Relaxed structures from a DFT study of SiI3 adsorbed on Si-terminated tetragonal MoSi2(112) precovered with 7.3 Si per nm²

They can include metastable forms and reference structures, such as a clean host or a free molecule. Learned potentials proposed many of the starting structures, and made any amorphous part.

A slab (I3Mo24Si70), relaxed in rev-vdW-DF2 with the first 48 atoms held:
97
Lattice="12.8556 0 0 -3.222 9.6417 0 0 0 27.5" pbc="T T F"
Si 3.178 3.18 6
Si 9.606 3.18 6
Si -0.039 6.394 6
Si 6.389 6.394 6
Si 3.172 9.608 6
Si 9.6 9.608 6
Si 5.609 2.397 6.673
Si 12.036 2.397 6.673
Si 2.392 5.611 6.673
Si 8.82 5.611 6.673
Si -0.825 8.825 6.673
Si 5.603 8.825 6.673
Mo 1.581 1.583 7.321
Mo 8.009 1.583 7.321
Mo 4.793 4.797 7.321
Mo 11.22 4.797 7.321
Mo 1.576 8.011 7.321
Mo 8.004 8.011 7.321
Si 3.982 0.769 7.968
Si 10.41 0.769 7.968
Si 0.765 3.983 7.968
Si 7.193 3.983 7.968
Si 3.977 7.197 7.968
Si 10.404 7.197 7.968
Si 3.196 3.199 8.641
Si 9.624 3.199 8.641
Si -0.02 6.413 8.641
Si 6.407 6.413 8.641
Si 3.191 9.627 8.641
Si 9.619 9.627 8.641
Mo 5.597 2.385 9.289
Mo 12.024 2.385 9.289
Mo 2.38 5.599 9.289
Mo 8.808 5.599 9.289
Mo -0.836 8.813 9.289
Mo 5.591 8.813 9.289
Si 1.57 1.571 9.937
Si 7.997 1.571 9.937
Si 4.781 4.785 9.937
Si 11.209 4.785 9.937
Si 1.564 7.999 9.937
Si 7.992 7.999 9.937
Si 4 0.787 10.609
Si 10.428 0.787 10.609
Si 0.784 4.001 10.609
Si 7.212 4.001 10.609
Si 3.995 7.215 10.609
Si 10.423 7.215 10.609
Mo 3.186 3.181 11.263
Mo 9.6 3.178 11.289
Mo -0.028 6.397 11.314
Mo 6.393 6.401 11.293
Mo 3.171 9.624 11.278
Mo 9.604 9.619 11.282
Si 2.377 5.577 11.89
Si -0.833 8.831 11.88
Si 5.614 2.383 11.957
Si 12.017 2.379 11.982
Si 8.813 5.597 11.96
Si 5.574 8.83 11.978
Si 1.6 1.572 12.5
Si 4.772 4.815 12.544
Si 11.213 4.808 12.506
Si 8.028 8.02 12.528
Si 8.01 1.54 12.614
Si 1.577 8.025 12.618
Mo 3.994 0.793 13.194
Mo 3.944 7.225 13.183
Mo -2.393 7.261 13.175
Mo 10.506 0.81 13.267
Mo 0.806 3.972 13.265
Mo 7.236 4.066 13.319
Si 3.223 3.226 13.776
Si 9.617 3.212 13.816
Si 6.392 6.479 13.79
Si 3.149 9.602 13.841
Si -0.083 6.34 13.897
Si -3.171 9.592 13.85
Si 2.21 5.86 14.446
Si -0.572 8.625 14.437
Si 8.789 5.832 14.655
Si 1.369 1.796 14.946
Si 7.346 2.007 15.015
Si 11.941 2.2 14.986
Si 5.107 4.297 14.975
Si -1.424 4.456 15.002
Si 7.802 8.104 15.044
Si 5.183 8.072 15.213
Si 5 1.904 15.302
Si 9.206 0.627 15.457
Si 3.951 6.173 15.979
Si 10.61 6.487 15.977
Si 3.107 0.606 16.087
Si 9.889 0.964 17.692
I 9.523 3.386 18.175
I 12.209 0.329 18.34
I 5.072 9.317 19.092

A slab (I3Mo24Si70), relaxed in rev-vdW-DF2 with the first 48 atoms held:
97
Lattice="12.8556 0 0 -3.222 9.6417 0 0 0 27.5" pbc="T T F"
Si 3.178 3.18 6
Si 9.606 3.18 6
Si -0.039 6.394 6
Si 6.389 6.394 6
Si 3.172 9.608 6
Si 9.6 9.608 6
Si 5.609 2.397 6.673
Si 12.036 2.397 6.673
Si 2.392 5.611 6.673
Si 8.82 5.611 6.673
Si -0.825 8.825 6.673
Si 5.603 8.825 6.673
Mo 1.581 1.583 7.321
Mo 8.009 1.583 7.321
Mo 4.793 4.797 7.321
Mo 11.22 4.797 7.321
Mo 1.576 8.011 7.321
Mo 8.004 8.011 7.321
Si 3.982 0.769 7.968
Si 10.41 0.769 7.968
Si 0.765 3.983 7.968
Si 7.193 3.983 7.968
Si 3.977 7.197 7.968
Si 10.404 7.197 7.968
Si 3.196 3.199 8.641
Si 9.624 3.199 8.641
Si -0.02 6.413 8.641
Si 6.407 6.413 8.641
Si 3.191 9.627 8.641
Si 9.619 9.627 8.641
Mo 5.597 2.385 9.289
Mo 12.024 2.385 9.289
Mo 2.38 5.599 9.289
Mo 8.808 5.599 9.289
Mo -0.836 8.813 9.289
Mo 5.591 8.813 9.289
Si 1.57 1.571 9.937
Si 7.997 1.571 9.937
Si 4.781 4.785 9.937
Si 11.209 4.785 9.937
Si 1.564 7.999 9.937
Si 7.992 7.999 9.937
Si 4 0.787 10.609
Si 10.428 0.787 10.609
Si 0.784 4.001 10.609
Si 7.212 4.001 10.609
Si 3.995 7.215 10.609
Si 10.423 7.215 10.609
Mo 3.18 3.188 11.267
Mo 9.597 3.19 11.275
Mo -0.027 6.4 11.319
Mo 6.395 6.394 11.279
Mo 3.173 9.626 11.278
Mo 9.615 9.606 11.278
Si 2.374 5.589 11.905
Si -0.84 8.838 11.882
Si 5.613 2.389 11.951
Si 12.011 2.363 11.977
Si 8.819 5.593 11.961
Si 5.582 8.833 11.968
Si 1.584 1.558 12.55
Si 4.762 4.813 12.539
Si 8.03 8.014 12.514
Si 8.013 1.543 12.585
Si 11.214 4.795 12.562
Si 1.577 8.033 12.637
Mo 3.999 0.817 13.193
Mo 10.461 0.769 13.189
Mo 3.959 7.245 13.188
Mo -2.381 7.252 13.215
Mo 0.835 3.982 13.28
Mo 7.233 4.063 13.297
Si 3.223 3.226 13.791
Si 9.627 3.169 13.798
Si 6.336 6.465 13.756
Si 3.157 9.623 13.843
Si -0.039 6.37 13.886
Si 9.628 9.606 13.867
Si -0.522 8.671 14.419
Si 2.265 5.814 14.476
Si 8.639 5.827 14.663
Si 1.082 1.865 14.992
Si 7.331 2.039 14.976
Si -1.199 3.943 14.953
Si 5.115 4.318 14.973
Si 7.797 8.051 15.038
Si 5.287 8.192 15.17
Si 4.972 1.938 15.341
Si 9.265 0.789 15.505
Si 10.735 6.009 15.541
Si 11.5 1.663 15.576
Si 2.99 0.734 15.978
Si 4.026 6.253 15.95
Si -1.782 6.77 17.722
I 0.663 6.9 18.142
I -2.893 8.907 18.317
I 10.138 4.946 19.114

A slab (I3Mo24Si70), relaxed in rev-vdW-DF2 with the first 48 atoms held:
97
Lattice="12.8556 0 0 -3.222 9.6417 0 0 0 27.5" pbc="T T F"
Si 3.178 3.18 6
Si 9.606 3.18 6
Si -0.039 6.394 6
Si 6.389 6.394 6
Si 3.172 9.608 6
Si 9.6 9.608 6
Si 5.609 2.397 6.673
Si 12.036 2.397 6.673
Si 2.392 5.611 6.673
Si 8.82 5.611 6.673
Si -0.825 8.825 6.673
Si 5.603 8.825 6.673
Mo 1.581 1.583 7.321
Mo 8.009 1.583 7.321
Mo 4.793 4.797 7.321
Mo 11.22 4.797 7.321
Mo 1.576 8.011 7.321
Mo 8.004 8.011 7.321
Si 3.982 0.769 7.968
Si 10.41 0.769 7.968
Si 0.765 3.983 7.968
Si 7.193 3.983 7.968
Si 3.977 7.197 7.968
Si 10.404 7.197 7.968
Si 3.196 3.199 8.641
Si 9.624 3.199 8.641
Si -0.02 6.413 8.641
Si 6.407 6.413 8.641
Si 3.191 9.627 8.641
Si 9.619 9.627 8.641
Mo 5.597 2.385 9.289
Mo 12.024 2.385 9.289
Mo 2.38 5.599 9.289
Mo 8.808 5.599 9.289
Mo -0.836 8.813 9.289
Mo 5.591 8.813 9.289
Si 1.57 1.571 9.937
Si 7.997 1.571 9.937
Si 4.781 4.785 9.937
Si 11.209 4.785 9.937
Si 1.564 7.999 9.937
Si 7.992 7.999 9.937
Si 4 0.787 10.609
Si 10.428 0.787 10.609
Si 0.784 4.001 10.609
Si 7.212 4.001 10.609
Si 3.995 7.215 10.609
Si 10.423 7.215 10.609
Mo 3.186 3.182 11.263
Mo 9.6 3.179 11.289
Mo -0.028 6.397 11.314
Mo 6.393 6.4 11.293
Mo 3.171 9.625 11.278
Mo 9.605 9.618 11.282
Si 2.378 5.577 11.89
Si -0.834 8.831 11.88
Si 5.614 2.383 11.957
Si 12.017 2.379 11.982
Si 8.813 5.597 11.96
Si 5.574 8.83 11.978
Si 1.6 1.572 12.499
Si 4.772 4.816 12.544
Si 11.213 4.808 12.506
Si 8.027 8.021 12.527
Si 8.011 1.54 12.614
Si 1.577 8.025 12.618
Mo 3.994 0.794 13.194
Mo 3.944 7.225 13.184
Mo -2.393 7.261 13.176
Mo 10.506 0.81 13.266
Mo 0.805 3.972 13.265
Mo 7.236 4.066 13.32
Si 3.222 3.226 13.776
Si 9.618 3.212 13.815
Si 6.393 6.481 13.79
Si -3.171 9.594 13.85
Si 3.149 9.602 13.84
Si -0.083 6.34 13.897
Si 2.209 5.86 14.447
Si -0.572 8.625 14.437
Si 8.79 5.829 14.655
Si 1.369 1.796 14.946
Si 7.348 2.006 15.015
Si 11.941 2.2 14.986
Si 5.106 4.297 14.975
Si -1.425 4.457 15.004
Si 7.808 8.104 15.043
Si 5.183 8.072 15.213
Si 5.002 1.904 15.3
Si 9.21 0.626 15.458
Si 3.951 6.174 15.978
Si 10.607 6.488 15.98
Si 3.109 0.606 16.086
Si 9.891 0.96 17.695
I 9.525 3.382 18.181
I 12.209 0.324 18.348
I 5.07 9.31 19.09

A slab (I3Mo24Si70), relaxed in rev-vdW-DF2 with the first 48 atoms held:
97
Lattice="12.8556 0 0 -3.222 9.6417 0 0 0 27.5" pbc="T T F"
Si 3.178 3.18 6
Si 9.606 3.18 6
Si -0.039 6.394 6
Si 6.389 6.394 6
Si 3.172 9.608 6
Si 9.6 9.608 6
Si 5.609 2.397 6.673
Si 12.036 2.397 6.673
Si 2.392 5.611 6.673
Si 8.82 5.611 6.673
Si -0.825 8.825 6.673
Si 5.603 8.825 6.673
Mo 1.581 1.583 7.321
Mo 8.009 1.583 7.321
Mo 4.793 4.797 7.321
Mo 11.22 4.797 7.321
Mo 1.576 8.011 7.321
Mo 8.004 8.011 7.321
Si 3.982 0.769 7.968
Si 10.41 0.769 7.968
Si 0.765 3.983 7.968
Si 7.193 3.983 7.968
Si 3.977 7.197 7.968
Si 10.404 7.197 7.968
Si 3.196 3.199 8.641
Si 9.624 3.199 8.641
Si -0.02 6.413 8.641
Si 6.407 6.413 8.641
Si 3.191 9.627 8.641
Si 9.619 9.627 8.641
Mo 5.597 2.385 9.289
Mo 12.024 2.385 9.289
Mo 2.38 5.599 9.289
Mo 8.808 5.599 9.289
Mo -0.836 8.813 9.289
Mo 5.591 8.813 9.289
Si 1.57 1.571 9.937
Si 7.997 1.571 9.937
Si 4.781 4.785 9.937
Si 11.209 4.785 9.937
Si 1.564 7.999 9.937
Si 7.992 7.999 9.937
Si 4 0.787 10.609
Si 10.428 0.787 10.609
Si 0.784 4.001 10.609
Si 7.212 4.001 10.609
Si 3.995 7.215 10.609
Si 10.423 7.215 10.609
Mo 3.186 3.181 11.263
Mo 9.601 3.178 11.289
Mo -0.028 6.397 11.314
Mo 6.394 6.4 11.292
Mo 3.171 9.624 11.278
Mo 9.604 9.619 11.283
Si 2.377 5.577 11.89
Si -0.833 8.831 11.88
Si 5.614 2.383 11.957
Si 12.017 2.378 11.983
Si 8.813 5.597 11.96
Si 5.574 8.829 11.978
Si 1.599 1.572 12.499
Si 4.771 4.816 12.544
Si 11.213 4.808 12.507
Si 8.028 8.019 12.53
Si 8.01 1.539 12.614
Si 1.577 8.026 12.618
Mo 3.994 0.794 13.194
Mo 3.944 7.225 13.182
Mo -2.391 7.261 13.175
Mo 10.506 0.809 13.269
Mo 0.805 3.973 13.264
Mo 7.235 4.066 13.319
Si 3.222 3.227 13.776
Si 9.617 3.212 13.816
Si 6.39 6.48 13.789
Si 3.148 9.601 13.84
Si -0.082 6.339 13.897
Si -3.172 9.592 13.851
Si 2.21 5.861 14.446
Si -0.573 8.625 14.437
Si 8.788 5.837 14.654
Si 1.37 1.797 14.944
Si 7.346 2.007 15.014
Si 11.942 2.201 14.986
Si 5.106 4.297 14.975
Si -1.425 4.457 15.002
Si 7.794 8.104 15.045
Si 5.181 8.074 15.214
Si 5 1.903 15.301
Si 9.206 0.628 15.461
Si 3.951 6.173 15.979
Si 10.609 6.488 15.977
Si 3.106 0.606 16.087
Si 9.9 0.959 17.694
I 9.534 3.378 18.185
I 12.232 0.328 18.311
I 5.104 9.301 19.107

A slab (I3Mo24Si70), relaxed in rev-vdW-DF2 with the first 48 atoms held:
97
Lattice="12.8556 0 0 -3.222 9.6417 0 0 0 27.5" pbc="T T F"
Si 3.178 3.18 6
Si 9.606 3.18 6
Si -0.039 6.394 6
Si 6.389 6.394 6
Si 3.172 9.608 6
Si 9.6 9.608 6
Si 5.609 2.397 6.673
Si 12.036 2.397 6.673
Si 2.392 5.611 6.673
Si 8.82 5.611 6.673
Si -0.825 8.825 6.673
Si 5.603 8.825 6.673
Mo 1.581 1.583 7.321
Mo 8.009 1.583 7.321
Mo 4.793 4.797 7.321
Mo 11.22 4.797 7.321
Mo 1.576 8.011 7.321
Mo 8.004 8.011 7.321
Si 3.982 0.769 7.968
Si 10.41 0.769 7.968
Si 0.765 3.983 7.968
Si 7.193 3.983 7.968
Si 3.977 7.197 7.968
Si 10.404 7.197 7.968
Si 3.196 3.199 8.641
Si 9.624 3.199 8.641
Si -0.02 6.413 8.641
Si 6.407 6.413 8.641
Si 3.191 9.627 8.641
Si 9.619 9.627 8.641
Mo 5.597 2.385 9.289
Mo 12.024 2.385 9.289
Mo 2.38 5.599 9.289
Mo 8.808 5.599 9.289
Mo -0.836 8.813 9.289
Mo 5.591 8.813 9.289
Si 1.57 1.571 9.937
Si 7.997 1.571 9.937
Si 4.781 4.785 9.937
Si 11.209 4.785 9.937
Si 1.564 7.999 9.937
Si 7.992 7.999 9.937
Si 4 0.787 10.609
Si 10.428 0.787 10.609
Si 0.784 4.001 10.609
Si 7.212 4.001 10.609
Si 3.995 7.215 10.609
Si 10.423 7.215 10.609
Mo 3.188 3.188 11.274
Mo 9.599 3.187 11.256
Mo -0.025 6.398 11.336
Mo 6.395 6.403 11.302
Mo 3.174 9.614 11.277
Mo 9.604 9.619 11.273
Si 12.028 2.384 11.937
Si 2.385 5.582 11.932
Si -0.849 8.819 11.896
Si 5.584 8.845 11.905
Si 5.599 2.377 11.955
Si 8.815 5.582 11.954
Si 1.584 1.561 12.547
Si 11.214 4.788 12.533
Si 8.02 8.04 12.491
Si 7.994 1.554 12.555
Si 4.784 4.804 12.571
Si 1.595 8.013 12.647
Mo 3.992 0.775 13.204
Mo 10.423 0.813 13.177
Mo 0.833 3.975 13.247
Mo 10.389 7.258 13.228
Mo 7.253 4.013 13.3
Mo 4.051 7.266 13.258
Si 3.222 3.193 13.796
Si 9.65 3.175 13.778
Si 6.458 6.382 13.821
Si -0.103 6.365 13.936
Si 3.147 9.602 13.854
Si 9.588 9.64 13.863
Si 2.165 5.812 14.485
Si -0.636 8.674 14.458
Si 5.813 8.706 14.527
Si 8.874 5.615 14.689
Si -1.285 4.202 14.947
Si 1.067 1.925 14.984
Si 7.433 1.947 14.966
Si 5.207 4.115 14.985
Si 8.145 7.882 15.108
Si 11.506 1.855 15.335
Si 5.031 1.79 15.359
Si 4.131 6.104 15.581
Si 9.373 0.876 15.912
Si -2.076 6.291 15.926
Si 2.943 0.76 15.977
Si 4.041 6.854 17.77
I 2.671 8.933 17.781
I 6.281 7.232 18.745
I 2.896 5.086 19.069

A slab (Mo24Si69), relaxed in rev-vdW-DF2 with the first 48 atoms held:
93
Lattice="12.8556 0 0 -3.222 9.6417 0 0 0 27.5" pbc="T T F"
Si 3.178 3.18 6
Si 9.606 3.18 6
Si -0.039 6.394 6
Si 6.389 6.394 6
Si 3.172 9.608 6
Si 9.6 9.608 6
Si 5.609 2.397 6.673
Si 12.036 2.397 6.673
Si 2.392 5.611 6.673
Si 8.82 5.611 6.673
Si -0.825 8.825 6.673
Si 5.603 8.825 6.673
Mo 1.581 1.583 7.321
Mo 8.009 1.583 7.321
Mo 4.793 4.797 7.321
Mo 11.22 4.797 7.321
Mo 1.576 8.011 7.321
Mo 8.004 8.011 7.321
Si 3.982 0.769 7.968
Si 10.41 0.769 7.968
Si 0.765 3.983 7.968
Si 7.193 3.983 7.968
Si 3.977 7.197 7.968
Si 10.404 7.197 7.968
Si 3.196 3.199 8.641
Si 9.624 3.199 8.641
Si -0.02 6.413 8.641
Si 6.407 6.413 8.641
Si 3.191 9.627 8.641
Si 9.619 9.627 8.641
Mo 5.597 2.385 9.289
Mo 12.024 2.385 9.289
Mo 2.38 5.599 9.289
Mo 8.808 5.599 9.289
Mo -0.836 8.813 9.289
Mo 5.591 8.813 9.289
Si 1.57 1.571 9.937
Si 7.997 1.571 9.937
Si 4.781 4.785 9.937
Si 11.209 4.785 9.937
Si 1.564 7.999 9.937
Si 7.992 7.999 9.937
Si 4 0.787 10.609
Si 10.428 0.787 10.609
Si 0.784 4.001 10.609
Si 7.212 4.001 10.609
Si 3.995 7.215 10.609
Si 10.423 7.215 10.609
Mo 3.188 3.186 11.268
Mo 9.596 3.189 11.268
Mo -0.031 6.399 11.327
Mo 6.393 6.396 11.297
Mo 3.174 9.619 11.28
Mo 9.617 9.613 11.271
Si 2.374 5.573 11.915
Si 8.816 5.593 11.949
Si -0.835 8.829 11.891
Si 5.611 2.383 11.96
Si 12.019 2.371 11.973
Si 5.576 8.827 11.973
Si 1.595 1.577 12.54
Si 4.778 4.811 12.549
Si 11.214 4.798 12.53
Si 8.012 8.035 12.48
Si 8.015 1.539 12.581
Si 1.575 8.02 12.639
Mo 4.002 0.8 13.197
Mo 10.469 0.782 13.179
Mo 3.971 7.225 13.195
Mo 10.416 7.27 13.208
Mo 0.82 3.993 13.277
Mo 7.259 4.049 13.319
Si 0.019 0.02 13.83
Si 3.216 3.215 13.794
Si 9.65 3.164 13.783
Si 6.457 6.47 13.806
Si 3.158 9.611 13.838
Si -0.107 6.365 13.94
Si 2.213 5.855 14.471
Si -0.6 8.675 14.456
Si 8.902 5.654 14.642
Si 1.05 1.913 14.998
Si 7.407 1.954 14.992
Si -1.321 4.222 14.987
Si 5.115 4.326 14.974
Si 8.031 8.088 14.961
Si 5.227 8.154 15.151
Si 5.014 1.935 15.313
Si 11.489 1.852 15.442
Si 9.371 0.692 15.559
Si -2.11 6.329 15.943
Si 2.987 0.78 15.96
Si 3.984 6.23 15.962
